Relaxed structures from a DFT study of interstitial H near the interface of HfO2 on Si(001)

They can include metastable forms and reference structures, such as a clean host or a free molecule. Learned potentials proposed many of the starting structures, and made any amorphous part.

A periodic cell (H5Hf39O90Si104, net moment 1 μB), relaxed in HSE06:
238
Lattice="10.8885 0 0 0 10.8885 0 -0.3885 -0.5417 31.6355" pbc="T T T"
O 1.378 9.386 0.186
O 1.224 4.188 0.287
Si 7.685 8.411 0.383
Si 0.194 10.5 0.404
Si 2.426 3.105 0.545
Si 5.417 10.742 0.451
Si 5.867 4.982 0.737
Si 0.002 5.211 0.656
Si 2.429 8.248 0.709
Si 7.482 3.194 0.777
Si 1.256 1.356 1.665
Si 9.364 9.497 1.706
Si 6.574 1.354 1.883
Si 4.004 4.119 1.935
Si 6.756 6.81 1.879
Si 3.973 9.531 1.884
Si 9.34 4.046 1.95
Si 1.165 6.769 1.972
Si 8.055 -0.007 3.13
Si 2.592 0.079 3.142
Si 10.756 2.617 3.162
Si 5.35 8.144 3.201
Si 10.659 8.167 3.21
Si 5.243 2.68 3.298
Si 2.607 5.458 3.273
Si 8.084 5.491 3.31
Si 1.223 4.026 4.544
Si 6.703 9.526 4.538
Si 1.178 9.609 4.455
Si 3.9 1.338 4.64
Si 9.383 1.315 4.561
Si 6.651 4.081 4.586
Si 3.992 6.812 4.569
Si 9.412 6.825 4.674
Si 2.721 8.375 5.707
Si 5.328 -0.02 5.921
Si 10.727 -0.03 5.935
Si 8.001 2.676 5.916
Si 10.715 5.34 5.928
Si 2.544 2.7 5.97
Si 5.287 5.428 5.964
Si 8.005 8.173 5.963
H 1.801 7.463 6.597
Si 1.177 1.334 7.303
Si 6.654 1.329 7.306
Si 9.347 4.02 7.282
Si 3.922 4.057 7.322
Si 6.647 6.798 7.303
Si 3.963 9.545 7.289
Si 9.371 9.508 7.323
Si 0.901 6.444 7.661
Si 2.551 -0.029 8.625
Si 8.013 5.42 8.623
Si 5.258 8.125 8.647
Si 7.996 -0.035 8.684
Si 5.281 2.676 8.668
Si 10.715 2.69 8.658
Si 10.654 8.138 8.744
Si 2.586 5.341 8.773
Si 3.887 1.307 10.018
Si 9.368 1.338 10.024
Si 6.657 4.076 9.984
Si 1.221 9.494 10.002
Si 6.597 9.48 10.029
Si 1.178 3.995 10.079
Si 9.319 6.74 10.066
Si 3.941 6.774 10.056
Si -0.135 -0.027 11.348
Si 8.018 2.74 11.348
Si 5.223 -0.049 11.383
Si 2.533 2.621 11.427
Si 5.299 5.381 11.389
Si 10.718 5.394 11.408
Si 2.558 8.137 11.379
Si 7.903 8.067 11.389
Si 6.578 1.416 12.623
Si 9.34 9.472 12.584
Si 3.925 4.009 12.724
Si 1.233 6.752 12.729
Si 1.184 1.284 12.821
Si 9.363 4.045 12.8
Si 6.598 6.709 12.832
Si 3.878 9.472 12.796
Si 7.979 0.028 13.801
Si 10.678 8.13 13.953
Si 5.265 2.68 14.126
Si 2.637 5.394 14.089
Si 2.535 -0.06 14.207
Si -0.134 2.706 14.17
Si 7.987 5.352 14.207
Si 5.2 8.066 14.154
Si 6.672 9.579 15.147
Si 9.231 1.299 15.295
Si 9.458 6.752 15.405
Si 1.108 9.389 15.431
Si 1.304 4.074 15.508
Si 3.958 1.289 15.556
Si 6.584 4.006 15.6
Si 3.904 6.7 15.635
Si 8.106 8.333 16.427
Si 10.317 10.581 16.553
Si 5.545 -0.026 16.742
Si 0.32 5.841 16.706
Si 1.965 7.584 16.653
Si 7.673 2.275 16.77
Si 2.905 2.948 16.879
Si 5.132 5.187 17.098
O 9.169 9.473 17.196
O 6.629 1.095 17.312
O 6.972 7.652 17.327
O 4.021 4.002 17.558
O 10.581 0.407 18.015
H 8.372 2.815 17.96
O 4.993 9.892 17.961
H 2.155 8.009 18.057
O -0.046 5.391 18.211
O 2.335 2.304 18.266
O 5.721 5.746 18.52
Hf 5.967 7.995 19.028
Hf 9.218 10.223 19.302
O 7.71 8.971 19.41
Hf 0.987 1.39 19.451
O 1.669 10.293 19.538
O 3.901 7.893 19.574
Hf 3.674 10.001 19.707
O 10.566 2.829 19.786
O 8.078 0.886 19.89
O 4.323 1.062 19.946
O 8.572 6.14 19.857
O 5.963 3.008 20.048
Hf 10.105 4.848 19.964
Hf 3.934 3.169 20.215
O 10.101 8.745 20.307
O 2.479 4.564 20.488
Hf 6.822 4.95 20.45
O 8.498 3.768 20.65
O 5.483 9.728 20.621
O 6.51 7.116 20.733
O 10.482 0.373 20.772
Hf 6.24 0.894 20.78
O 2.083 1.978 21.056
O 4.809 5.058 21.056
Hf 3.333 6.619 21.135
Hf 8.371 7.842 21.166
Hf 9.206 2.003 21.376
O 0.337 5.276 21.54
Hf 0.848 9.579 21.472
O 1.513 7.646 21.575
O 2.937 10.075 21.631
O 7.611 9.894 21.891
O 7.31 1.931 22.191
O 4.032 2.888 22.244
Hf 1.654 3.813 22.281
O 4.415 7.673 22.323
O 9.134 6.357 22.422
O 6.895 4.943 22.498
O 5.236 0.473 22.646
O -0.227 2.822 22.555
Hf 3.189 0.871 22.737
Hf 5.693 9.114 22.753
O 3.032 5.445 22.93
O 10.184 8.741 22.85
Hf 0.155 6.77 22.996
Hf 5.009 4.538 23.223
O 7.412 7.965 23.24
O 1.076 -0.243 23.263
O 9.233 0.763 23.392
O 2.032 2.26 23.672
Hf 8.615 9.758 23.71
Hf 7.834 6.013 24.02
Hf 0.207 1.483 24.085
Hf 6.77 1.494 24.099
O 0.865 5.052 24.058
O 1.632 7.737 24.344
O 5.959 3.246 24.409
O 6.673 10.362 24.428
O 3.308 -0.25 24.489
O 5.735 5.996 24.517
O 9.934 6.657 24.839
O 4.976 8.589 24.757
Hf 2.613 6.003 24.943
O 3.666 4.258 25.084
O 8.55 4.424 25.218
Hf 1.663 9.589 25.255
O 0.248 2.863 25.54
O 5.132 1.336 25.603
O 8.865 9.618 25.699
O 0.739 0.411 25.791
O 7.99 1.522 25.762
Hf 10.518 4.808 25.767
O 7.656 7.048 25.843
Hf 4.795 10.274 25.89
Hf 5.682 7.256 26.104
Hf 4.396 3.01 26.392
O 1.415 5.664 26.542
O 3.661 6.834 26.488
Hf 9.419 7.779 26.565
O 0.352 8.723 26.726
O 3.065 9.492 26.777
Hf 7.812 3.295 26.859
O 5.952 4.189 26.901
O 6.233 9.195 27.048
Hf 8.03 -0.124 27.306
O 2.524 2.703 27.339
Hf 0.498 1.834 27.357
O 9.791 3.396 27.359
O 9.905 5.999 27.51
O 4.513 0.318 27.944
O 9.84 0.501 27.861
O 7.127 1.708 28.026
Hf 2.333 6.659 28.111
O 6.114 6.738 28.124
O 8.915 8.91 28.207
O 1.449 0.222 28.548
O 7.836 4.333 28.74
O 3.684 5.292 28.689
Hf -0.057 9.728 28.684
O 4.747 2.953 28.762
Hf 3.134 9.928 28.782
Hf 5.861 4.887 28.887
Hf 10.102 4.633 29.023
O 1.659 8.458 28.981
O 0.546 2.982 29.086
O 6.959 -0.436 29.172
Hf 2.518 3.622 29.156
O 1.211 5.366 29.18
Hf 6.387 8.493 29.175
Hf 5.654 1.167 29.271
O 4.412 8.49 29.281
O 7.523 7.397 30.492
O 10.241 10.235 30.522
O 4.506 0.025 30.687
O 2.79 2.451 30.749
O 5.398 4.845 30.81
H 7.31 2.305 30.939
O 9.79 5.121 30.921
H 2.685 7.026 31.19
O 6.14 9.05 31.612

A periodic cell (H5Hf39O90Si104, charge +1), relaxed in HSE06:
238
Lattice="10.8885 0 0 0 10.8885 0 -0.3885 -0.5417 31.6355" pbc="T T T"
O 6.524 9.614 0.021
O 1.356 9.374 0.184
O 1.195 4.163 0.316
Si 7.652 8.415 0.401
Si 0.174 10.489 0.394
Si 5.414 10.764 0.469
Si 2.408 3.089 0.55
Si 5.85 4.976 0.731
Si 10.872 5.207 0.652
Si 2.418 8.246 0.702
Si 7.47 3.194 0.778
Si 1.236 1.334 1.671
Si 9.346 9.494 1.705
Si 6.569 1.364 1.901
Si 3.992 4.109 1.931
Si 9.318 4.054 1.948
Si 6.7 6.814 1.894
Si 3.952 9.536 1.883
Si 1.153 6.766 1.964
Si 8.041 -0.008 3.133
Si 10.735 2.613 3.147
Si 2.566 0.055 3.157
Si 5.291 8.143 3.228
Si 10.643 8.167 3.198
Si 5.229 2.679 3.306
Si 2.599 5.456 3.258
Si 8.046 5.492 3.296
Si 1.219 4.017 4.513
Si 6.677 9.525 4.53
Si 1.155 9.578 4.482
Si 3.883 1.328 4.635
Si 9.368 1.324 4.553
Si 6.633 4.087 4.585
Si 3.919 6.814 4.612
Si 9.377 6.831 4.646
Si 2.546 8.249 5.85
Si 5.3 -0.038 5.919
Si 10.706 -0.019 5.926
Si 8.005 2.699 5.908
Si 10.724 5.356 5.883
Si 2.524 2.695 5.958
Si 5.279 5.444 5.959
Si 7.989 8.182 5.952
Si 0.99 6.992 7.076
Si 1.173 1.331 7.295
Si 6.651 1.33 7.288
Si 3.957 4.014 7.293
Si 9.362 4.048 7.282
Si 6.647 6.804 7.298
Si 3.918 9.512 7.284
Si 9.331 9.543 7.311
H 2.06 6.322 8.045
Si 2.56 -0.017 8.622
Si 10.711 2.688 8.643
Si 8.015 5.429 8.618
Si 5.267 8.136 8.643
Si 7.983 -0.011 8.686
Si 5.304 2.666 8.673
Si 10.66 8.184 8.685
Si 2.777 5.206 8.92
Si 3.897 1.313 10.015
Si 9.371 1.344 10.024
Si 6.678 4.074 9.983
Si 9.351 6.746 10.027
Si 1.234 9.502 9.987
Si 6.605 9.491 10.027
Si 1.145 3.994 10.088
Si 4.016 6.794 10.115
Si -0.12 -0.02 11.34
Si 5.232 -0.044 11.388
Si 2.558 2.648 11.419
Si 8.03 2.742 11.352
Si 5.356 5.376 11.422
Si 10.719 5.418 11.422
Si 2.563 8.144 11.378
Si 7.949 8.084 11.363
Si 6.586 1.423 12.625
Si 9.358 9.487 12.584
Si 3.944 4.023 12.733
Si 1.246 6.765 12.735
Si 1.196 1.303 12.806
Si 9.367 4.052 12.801
Si 6.653 6.728 12.832
Si 3.887 9.479 12.794
Si 7.989 0.036 13.801
Si 10.687 8.141 13.957
Si 5.277 2.684 14.132
Si 2.649 5.405 14.091
Si 5.222 8.075 14.141
Si 2.546 -0.046 14.199
Si -0.123 2.716 14.166
Si 8.01 5.361 14.221
Si 6.682 9.588 15.146
Si 9.241 1.308 15.291
Si 9.474 6.763 15.416
Si 1.117 9.405 15.427
Si 1.312 4.085 15.503
Si 3.966 1.296 15.553
Si 6.594 4.016 15.602
Si 3.925 6.71 15.626
Si 8.107 8.337 16.431
Si 1.986 7.6 16.643
Si 10.321 10.588 16.554
Si 5.548 -0.021 16.741
Si 0.34 5.854 16.711
Si 7.682 2.282 16.77
Si 2.906 2.951 16.874
Si 5.137 5.193 17.095
O 9.173 9.478 17.186
O 6.635 1.101 17.297
O 6.964 7.656 17.315
O 4.021 4.01 17.532
O 4.99 9.897 17.949
O 10.581 0.412 18.009
H 8.385 2.818 17.958
H 2.186 8.031 18.042
O 2.33 2.301 18.248
O -0.026 5.4 18.209
O 5.72 5.75 18.514
Hf 5.968 7.994 19.036
Hf 9.221 10.223 19.302
O 7.716 8.967 19.4
Hf 0.992 1.391 19.453
O 1.667 10.29 19.528
O 3.901 7.888 19.566
Hf 3.67 9.997 19.704
O 10.567 2.828 19.777
O 8.573 6.135 19.846
O 8.078 0.884 19.881
O 4.327 1.057 19.939
O 5.968 3.006 20.039
Hf 10.106 4.846 19.96
Hf 3.943 3.164 20.231
O 10.105 8.74 20.297
O 2.482 4.554 20.486
Hf 6.827 4.944 20.454
O 5.485 9.716 20.607
O 8.502 3.766 20.651
O 6.515 7.112 20.733
O 10.483 0.371 20.766
Hf 6.242 0.881 20.776
O 2.088 1.974 21.053
O 4.811 5.051 21.056
Hf 3.329 6.61 21.131
Hf 8.378 7.84 21.164
Hf 9.204 1.999 21.374
O 0.337 5.271 21.534
Hf 0.846 9.57 21.467
O 1.511 7.639 21.571
O 2.934 10.07 21.623
O 7.61 9.888 21.882
O 7.307 1.924 22.184
O 4.043 2.874 22.249
Hf 1.649 3.807 22.28
O 4.412 7.666 22.315
O 9.13 6.348 22.413
O -0.229 2.815 22.549
O 6.894 4.934 22.497
O 5.234 0.457 22.638
Hf 3.189 0.861 22.737
Hf 5.693 9.102 22.748
O 10.174 8.732 22.837
O 3.03 5.436 22.926
Hf 0.149 6.763 22.992
Hf 5.01 4.529 23.226
O 7.412 7.961 23.238
O 1.069 -0.258 23.26
O 9.229 0.758 23.386
O 2.028 2.25 23.666
Hf 8.611 9.753 23.706
Hf 7.83 6.008 24.016
Hf 0.203 1.473 24.08
Hf 6.764 1.488 24.092
O 0.858 5.041 24.05
O 1.622 7.724 24.339
O 5.972 3.246 24.413
O 6.667 10.355 24.427
O 3.3 -0.263 24.482
O 5.728 5.991 24.511
O 4.971 8.58 24.747
O 9.924 6.648 24.832
Hf 2.606 5.99 24.937
O 3.66 4.245 25.078
O 8.541 4.416 25.21
Hf 1.652 9.579 25.243
O 0.24 2.852 25.535
O 5.117 1.331 25.584
O 8.86 9.607 25.695
O 0.731 0.4 25.786
O 7.982 1.512 25.756
Hf 10.506 4.795 25.758
O 7.645 7.036 25.844
Hf 4.794 10.267 25.875
Hf 5.67 7.247 26.098
Hf 4.379 2.997 26.39
O 1.403 5.644 26.532
O 3.649 6.821 26.485
Hf 9.408 7.767 26.559
O 0.343 8.712 26.725
Hf 7.794 3.289 26.846
O 3.062 9.473 26.763
O 5.932 4.182 26.901
O 6.224 9.187 27.041
Hf 8.02 -0.128 27.298
O 2.51 2.692 27.337
Hf 0.484 1.823 27.351
O 9.774 3.382 27.352
O 9.899 5.986 27.503
O 4.499 0.314 27.931
O 9.831 0.486 27.857
O 7.116 1.704 28.017
Hf 2.306 6.637 28.098
O 6.094 6.734 28.124
O 8.902 8.894 28.205
O 1.437 0.208 28.545
O 7.821 4.33 28.733
O 3.664 5.284 28.689
Hf -0.069 9.714 28.675
Hf 3.118 9.911 28.747
O 4.729 2.946 28.766
Hf 5.844 4.88 28.88
Hf 10.081 4.618 29.013
O 1.654 8.44 28.974
O 0.529 2.968 29.083
O 6.954 -0.44 29.165
Hf 2.503 3.611 29.152
O 1.193 5.348 29.179
Hf 6.388 8.489 29.162
Hf 5.641 1.158 29.26
O 4.426 8.525 29.313
O 7.49 7.394 30.516
O 10.223 10.227 30.517
O 4.527 0.069 30.72
O 2.765 2.447 30.756
O 5.382 4.84 30.81
H 7.315 2.3 30.948
O 9.777 5.109 30.917
H 2.681 7.02 31.19

A periodic cell (H5Hf39O90Si104, net moment 1 μB), relaxed in HSE06:
238
Lattice="10.8885 0 0 0 10.8885 0 -0.3885 -0.5417 31.6355" pbc="T T T"
O 1.338 9.36 0.187
O 1.187 4.143 0.302
Si 7.637 8.394 0.396
Si 0.168 10.488 0.408
Si 5.369 10.721 0.444
Si 2.407 3.081 0.56
Si 5.838 4.976 0.741
Si 10.873 5.193 0.663
Si 2.397 8.232 0.714
Si 7.451 3.186 0.771
Si 1.238 1.322 1.691
Si 9.328 9.487 1.697
Si 6.54 1.339 1.862
Si 9.31 4.038 1.944
Si 3.978 4.116 1.941
Si 6.699 6.803 1.907
Si 3.933 9.516 1.897
Si 1.145 6.751 1.982
Si 8.021 -0.015 3.121
Si 2.548 0.025 3.187
Si 10.733 2.611 3.157
Si 5.284 8.131 3.238
Si 10.623 8.156 3.197
Si 5.217 2.66 3.286
Si 2.596 5.455 3.289
Si 8.052 5.478 3.305
Si 9.358 1.311 4.548
Si 1.199 4.023 4.539
Si 1.144 9.529 4.513
Si 6.672 9.518 4.533
Si 3.87 1.327 4.634
Si 6.627 4.061 4.571
Si 3.92 6.82 4.644
Si 9.39 6.809 4.659
Si 5.304 -0.022 5.912
Si 10.7 -0.031 5.924
Si 8.007 2.696 5.904
Si 10.769 5.408 5.934
Si 2.51 8.193 5.918
Si 8.003 8.177 5.945
Si 2.53 2.707 5.965
Si 5.285 5.418 5.957
Si 1.158 1.34 7.287
Si 6.645 1.341 7.289
Si 9.379 4.048 7.263
Si 3.908 4.069 7.322
Si 1.212 6.785 7.313
Si 6.685 6.768 7.279
Si 9.356 9.51 7.318
Si 3.881 9.56 7.253
H 4.199 7.262 7.47
Si 2.537 0.001 8.628
Si 10.7 2.691 8.644
Si 8.038 5.413 8.618
Si 5.172 8.037 8.565
Si 7.975 -0.034 8.668
Si 5.274 2.689 8.657
Si 2.552 5.42 8.699
Si 10.709 8.13 8.661
Si 3.882 1.33 10.009
Si 9.348 1.342 10.01
Si 1.165 4.036 10.027
Si 6.658 4.082 9.972
Si 9.357 6.753 10.022
Si 1.209 9.501 9.985
Si 6.57 9.476 9.991
Si 3.914 6.752 10.083
Si 10.746 -0.015 11.33
Si 8.008 2.744 11.339
Si 7.92 8.075 11.335
Si 5.212 -0.049 11.364
Si 2.528 2.673 11.388
Si 5.304 5.381 11.389
Si 10.715 5.402 11.401
Si 2.548 8.152 11.374
Si 6.57 1.416 12.609
Si 9.331 9.485 12.563
Si 3.923 4.02 12.72
Si 1.228 6.764 12.722
Si 1.181 1.317 12.784
Si 9.355 4.053 12.787
Si 6.617 6.723 12.802
Si 3.872 9.483 12.786
Si 7.974 0.035 13.791
Si 10.664 8.139 13.94
Si 5.258 2.68 14.117
Si 2.636 5.407 14.083
Si 5.209 8.077 14.131
Si 2.528 -0.036 14.183
Si -0.137 2.719 14.156
Si 7.987 5.364 14.196
Si 6.67 9.588 15.14
Si 9.23 1.308 15.282
Si 9.456 6.762 15.402
Si 1.099 9.408 15.407
Si 1.301 4.087 15.5
Si 3.95 1.296 15.55
Si 6.578 4.016 15.585
Si 3.912 6.713 15.62
Si 8.102 8.342 16.423
Si 10.313 10.592 16.548
Si 1.97 7.607 16.63
Si 5.539 -0.019 16.736
Si 0.325 5.857 16.701
Si 7.668 2.285 16.754
Si 2.901 2.958 16.873
Si 5.13 5.197 17.09
O 9.166 9.482 17.191
O 6.624 1.105 17.296
O 6.968 7.663 17.323
O 4.017 4.014 17.543
H 8.369 2.825 17.944
O 10.581 0.412 18.01
H 2.166 8.042 18.03
O 4.991 9.901 17.957
O -0.037 5.411 18.209
O 2.332 2.311 18.258
O 5.72 5.752 18.513
Hf 5.968 7.999 19.03
Hf 9.219 10.228 19.303
O 7.714 8.973 19.41
Hf 0.99 1.396 19.45
O 1.67 10.299 19.538
O 3.902 7.898 19.574
Hf 3.675 10.006 19.708
O 10.568 2.835 19.781
O 8.077 0.889 19.889
O 4.325 1.067 19.946
O 8.576 6.143 19.859
Hf 10.111 4.853 19.961
O 5.966 3.012 20.052
Hf 3.937 3.174 20.224
O 10.102 8.75 20.309
O 2.481 4.568 20.491
Hf 6.826 4.953 20.455
O 5.486 9.732 20.62
O 8.503 3.772 20.651
O 6.513 7.117 20.732
O 10.483 0.379 20.769
Hf 6.24 0.898 20.784
O 2.084 1.983 21.056
O 4.812 5.062 21.059
Hf 3.335 6.624 21.139
Hf 8.373 7.846 21.17
Hf 9.207 2.007 21.377
O 0.337 5.28 21.541
Hf 0.85 9.583 21.474
O 1.514 7.65 21.578
O 2.939 10.077 21.63
O 7.615 9.893 21.893
O 7.314 1.931 22.196
O 4.032 2.891 22.248
Hf 1.655 3.817 22.285
O 4.419 7.676 22.325
O 9.137 6.362 22.426
O 6.898 4.943 22.502
O 5.235 0.474 22.648
O -0.227 2.825 22.555
Hf 3.187 0.87 22.742
Hf 5.696 9.119 22.759
O 3.034 5.449 22.934
O 10.188 8.745 22.855
Hf 0.157 6.774 23
Hf 5.01 4.541 23.228
O 7.413 7.965 23.243
O 1.081 -0.234 23.258
O 9.235 0.764 23.398
O 2.033 2.265 23.674
Hf 8.617 9.759 23.716
Hf 7.839 6.013 24.025
Hf 0.208 1.487 24.088
Hf 6.771 1.493 24.105
O 0.866 5.054 24.062
O 1.633 7.739 24.348
O 5.954 3.244 24.411
O 6.675 10.361 24.427
O 3.309 -0.249 24.493
O 5.74 5.995 24.521
O 9.936 6.656 24.844
O 4.978 8.592 24.762
Hf 2.613 6.006 24.951
O 3.667 4.262 25.088
O 8.551 4.423 25.228
Hf 1.663 9.589 25.265
O 0.252 2.865 25.544
O 5.132 1.333 25.611
O 8.861 9.616 25.707
O 0.737 0.412 25.791
O 7.986 1.519 25.77
Hf 10.521 4.809 25.774
O 7.66 7.05 25.846
Hf 4.788 10.272 25.9
Hf 5.685 7.257 26.107
Hf 4.396 3.01 26.393
O 3.666 6.837 26.491
O 1.418 5.671 26.551
Hf 9.421 7.777 26.572
O 0.35 8.727 26.729
O 3.059 9.498 26.785
Hf 7.817 3.288 26.87
O 5.955 4.176 26.912
O 6.23 9.191 27.056
Hf 8.028 -0.135 27.319
O 2.53 2.699 27.346
Hf 0.5 1.832 27.361
O 9.796 3.394 27.366
O 9.908 5.998 27.517
O 9.839 0.501 27.864
O 4.515 0.31 27.953
O 7.126 1.695 28.039
Hf 2.352 6.664 28.123
O 6.123 6.728 28.124
O 8.918 8.909 28.215
O 1.449 0.222 28.552
O 7.839 4.324 28.75
O 3.693 5.281 28.683
Hf -0.056 9.728 28.692
O 4.75 2.943 28.783
Hf 3.132 9.931 28.804
Hf 5.867 4.88 28.897
Hf 10.114 4.632 29.029
O 1.653 8.461 28.99
O 0.553 2.981 29.089
O 6.949 -0.453 29.19
Hf 2.526 3.616 29.164
O 1.224 5.364 29.188
Hf 6.362 8.477 29.184
Hf 5.655 1.157 29.284
O 4.383 8.446 29.252
O 7.483 7.372 30.508
O 10.234 10.244 30.525
O 4.452 -0.021 30.664
O 2.778 2.444 30.765
O 5.381 4.849 30.816
H 7.279 2.306 30.929
O 9.793 5.119 30.922
H 2.661 7.016 31.193
O 6.088 9.026 31.604
